Relaxed point defects in Hg2AgTlS4 (Pmn21)

Each is one defect in a periodic cell, named by the atoms that it adds and removes. Nearby atoms may have rearranged, and its site needn't be the most stable one. Unless it was free, the lattice is the bulk crystal's, which may come from another functional.

One Ag vacancy (Ag5Hg12S24Tl6), relaxed in r2SCAN+rVV10:
47
Lattice="0 7.1895 -6.7999 8.3314 0 -6.7999 0 -7.1895 -13.5997" pbc="T T T"
S 8.33 -5.978 -21.211
S 4.142 1.19 -21.237
S 6.4 -2.272 -21.133
Hg 6.347 2.332 -20.486
Hg 6.242 -4.682 -20.412
Tl 4.204 -1.236 -20.388
S 0.004 -1.188 -17.895
S 6.226 2.368 -17.878
S 6.221 -4.797 -17.82
S 4.15 -1.231 -17.819
Ag 4.165 -5.997 -16.975
Hg 6.354 -2.338 -17.039
Tl 0.003 1.213 -16.971
Ag 4.178 1.166 -17.009
Hg 2.056 -2.371 -16.853
S 4.172 1.166 -14.463
S 6.292 4.791 -14.453
S 6.261 -2.405 -14.447
S 0 0.985 -14.431
S 1.903 -2.283 -14.339
Hg 1.987 2.33 -13.682
Hg 2.101 -4.689 -13.61
Tl 4.113 -1.269 -13.622
Ag 8.319 -1.202 -13.597
Hg 6.231 2.381 -13.57
S 0 -1.143 -11.238
S 8.328 -1.167 -11.056
S 2.106 2.381 -11.075
S 2.117 -4.798 -11.015
S 4.155 -1.202 -11.044
S 6.217 2.423 -11.006
S 4.191 5.994 -11.032
Hg 6.236 -2.425 -10.234
Hg 1.971 -2.346 -10.237
Tl 0.002 1.181 -10.218
Ag 4.156 1.186 -10.205
Tl 8.327 1.24 -10.168
Hg 2.089 4.781 -10.227
Hg 6.289 4.834 -10.046
S 4.186 1.183 -7.658
S 2.054 -2.402 -7.643
S 0.004 1.191 -7.644
S 2.076 4.804 -7.65
Tl 4.178 -1.238 -6.797
Hg 2.098 2.395 -6.782
Ag 0.015 6.005 -6.821
S 2.108 2.409 -4.216
